Relaxed structures from a DFT study of a free-standing (-111) film of 5 cation layers cut from monoclinic (P21/c) ZrO2; with 1 H2O taken up on each face per 44 Å² cell

They can include metastable forms, forms that only their symmetry keeps from distorting, and reference structures, such as a clean host or a free molecule. Many lattices were held, and may come from another functional. Learned potentials proposed many of the starting structures, and made any amorphous part.

A film (4 H, 42 O and 20 Zr atoms), relaxed in r2SCAN+rVV10:
66
Lattice="6.7597 0 0 3.2553 6.5656 0 0 0 30.8" pbc="T T F"
H 5.882 5.628 7.023
H 8.352 3.654 7.165
O 5.092 6.01 7.422
O 8.433 4.459 7.688
O 5.543 3.517 8.324
O 3.284 2.365 8.574
O 6.714 0.154 8.656
Zr 3.672 4.596 8.657
Zr 1.999 0.82 9.129
Zr 5.294 1.566 9.066
O 7.227 6.522 9.205
Zr 7.056 4.486 9.423
O 7.365 2.337 9.764
O 5.088 5.378 10.047
O 2.344 4.571 10.262
O 5.128 1.946 11
O 2.34 1.132 11.332
O 6.899 4.28 11.563
Zr 7.136 2.061 11.884
O 0.149 0.027 12.04
Zr 5.374 5.682 12.166
Zr 8.882 5.015 12.277
O 4.059 4.116 12.479
Zr 3.83 2.074 12.602
O 7.357 6.435 12.897
O 1.868 2.987 13.093
O 5.808 2.198 13.472
O 5.163 6.128 14.162
O 9.108 5.291 14.531
O 3.619 1.86 14.738
Zr 7.131 6.211 15.057
O 6.916 4.171 15.181
Zr 2.115 3.284 15.327
Zr 5.612 2.602 15.472
O 7.571 1.715 15.618
Zr 3.853 6.241 15.743
O 4.109 4.026 16.062
O 5.38 0.596 16.269
O 5.82 6.325 16.638
O 1.92 3.688 17.328
O 5.861 2.9 17.707
O 3.627 6.016 17.903
Zr 3.899 3.813 18.198
O 3.669 1.77 18.321
Zr 5.607 0.871 18.523
Zr 2.355 0.203 18.634
O 7.58 5.859 18.76
Zr 7.352 3.826 18.916
O 0.83 1.606 19.237
O 5.388 4.754 19.468
O 2.6 3.94 19.8
O 5.384 1.316 20.538
O 2.64 0.509 20.753
O 7.123 3.549 21.036
Zr 7.432 1.402 21.377
O 3.756 5.93 21.595
Zr 2.434 4.321 21.734
Zr 5.728 5.067 21.671
Zr 4.056 1.29 22.143
O 7.773 5.733 22.144
O 4.444 3.522 22.226
O 2.185 2.37 22.476
O 6.055 1.427 23.112
O 5.89 6.441 23.378
H 6.135 2.231 23.636
H 1.845 0.258 23.777

A film (4 H, 42 O and 20 Zr atoms), relaxed in r2SCAN+rVV10:
66
Lattice="6.7597 0 0 3.2553 6.5656 0 0 0 30.8" pbc="T T F"
H 5.907 5.63 7.004
H 8.377 3.656 7.145
O 5.117 6.013 7.403
O 8.457 4.461 7.669
O 5.567 3.518 8.304
O 6.739 0.155 8.637
O 3.308 2.366 8.554
Zr 3.696 4.598 8.638
Zr 5.317 1.567 9.046
Zr 2.024 0.821 9.109
O 7.251 6.523 9.185
Zr 7.079 4.487 9.404
O 7.388 2.339 9.744
O 5.111 5.379 10.027
O 2.367 4.572 10.243
O 5.151 1.948 10.979
O 2.362 1.133 11.312
O 6.921 4.282 11.543
Zr 7.158 2.061 11.864
O 0.17 0.029 12.021
Zr 5.394 5.684 12.145
Zr 8.902 5.016 12.259
O 4.08 4.118 12.459
Zr 3.851 2.076 12.581
O 7.378 6.437 12.878
O 1.889 2.989 13.073
O 5.829 2.202 13.451
O 5.183 6.129 14.142
O 9.129 5.293 14.512
O 3.64 1.864 14.717
Zr 7.15 6.215 15.037
O 6.937 4.176 15.164
Zr 2.137 3.288 15.309
Zr 5.634 2.605 15.45
O 7.59 1.718 15.594
Zr 3.873 6.245 15.722
O 4.129 4.029 16.043
O 5.399 0.6 16.247
O 5.838 6.334 16.617
O 1.94 3.681 17.309
O 5.879 2.902 17.687
O 3.646 6.018 17.88
Zr 3.918 3.815 18.177
O 3.686 1.775 18.318
Zr 5.625 0.872 18.497
Zr 2.372 0.202 18.617
O 7.593 5.86 18.728
Zr 7.367 3.829 18.898
O 0.851 1.603 19.222
O 5.402 4.757 19.458
O 2.615 3.97 19.772
O 5.414 1.298 20.508
O 2.64 0.489 20.746
O 7.142 3.539 21.011
Zr 7.439 1.402 21.365
Zr 2.458 4.299 21.71
Zr 5.762 5.063 21.677
O 3.792 5.927 21.708
Zr 4.074 1.306 22.113
O 4.467 3.484 22.127
O 7.805 5.715 22.119
O 2.198 2.365 22.456
O 6.029 1.402 23.102
O 5.989 6.474 23.386
H 6.18 0.575 23.573
H 1.976 0.339 23.796

A film (4 H, 42 O and 20 Zr atoms), relaxed in r2SCAN+rVV10:
66
Lattice="6.7597 0 0 3.2553 6.5656 0 0 0 31.2" pbc="T T F"
H 1.258 1.228 6.988
O 1.941 1.627 7.534
H 1.74 3.353 7.775
O 8.521 4.266 8.168
O 5.542 3.583 8.697
O 0.097 0.116 8.863
Zr 3.602 4.551 9.231
O 3.977 0.003 9.28
Zr 2.037 0.96 9.472
Zr 5.368 1.591 9.452
O 3.427 2.514 9.52
Zr 7.057 4.557 9.768
O 7.345 2.362 10.186
O 5.153 5.513 10.361
O 9.02 4.781 10.711
O 5.194 1.761 11.425
O 2.345 1.156 11.801
O 6.873 4.302 11.942
Zr 7.147 2.069 12.304
O 0.178 0.039 12.553
Zr 5.377 5.711 12.57
O 4.054 4.108 12.731
Zr 8.859 5.04 12.741
Zr 3.85 2.094 12.996
O 7.358 6.437 13.343
O 1.873 3.034 13.523
O 5.809 2.282 13.88
O 5.179 6.03 14.594
O 9.121 5.28 14.968
O 3.627 1.857 15.135
Zr 7.132 6.2 15.488
O 6.94 4.167 15.67
Zr 2.127 3.271 15.758
Zr 5.622 2.593 15.892
O 7.577 1.693 15.988
Zr 3.865 6.23 16.172
O 4.118 4.007 16.497
O 5.387 0.595 16.692
O 5.822 6.358 17.063
O 1.937 3.635 17.768
O 5.873 2.878 18.141
O 3.635 5.997 18.326
Zr 3.909 3.789 18.63
O 3.684 1.751 18.777
Zr 5.615 0.853 18.954
Zr 2.364 0.183 19.07
O 7.588 5.834 19.169
Zr 7.364 3.804 19.349
O 0.84 1.581 19.672
O 5.398 4.737 19.901
O 2.61 3.932 20.235
O 5.397 1.283 20.973
O 2.652 0.486 21.189
O 7.132 3.526 21.468
Zr 0.683 1.377 21.811
O 3.769 5.908 22.041
Zr 5.739 5.046 22.108
Zr 2.445 4.298 22.17
Zr 4.068 1.269 22.579
O 7.783 5.708 22.579
O 4.455 3.497 22.656
O 2.195 2.347 22.91
O 6.065 1.407 23.547
O 5.905 6.421 23.815
H 6.145 2.212 24.069
H 1.859 0.24 24.212
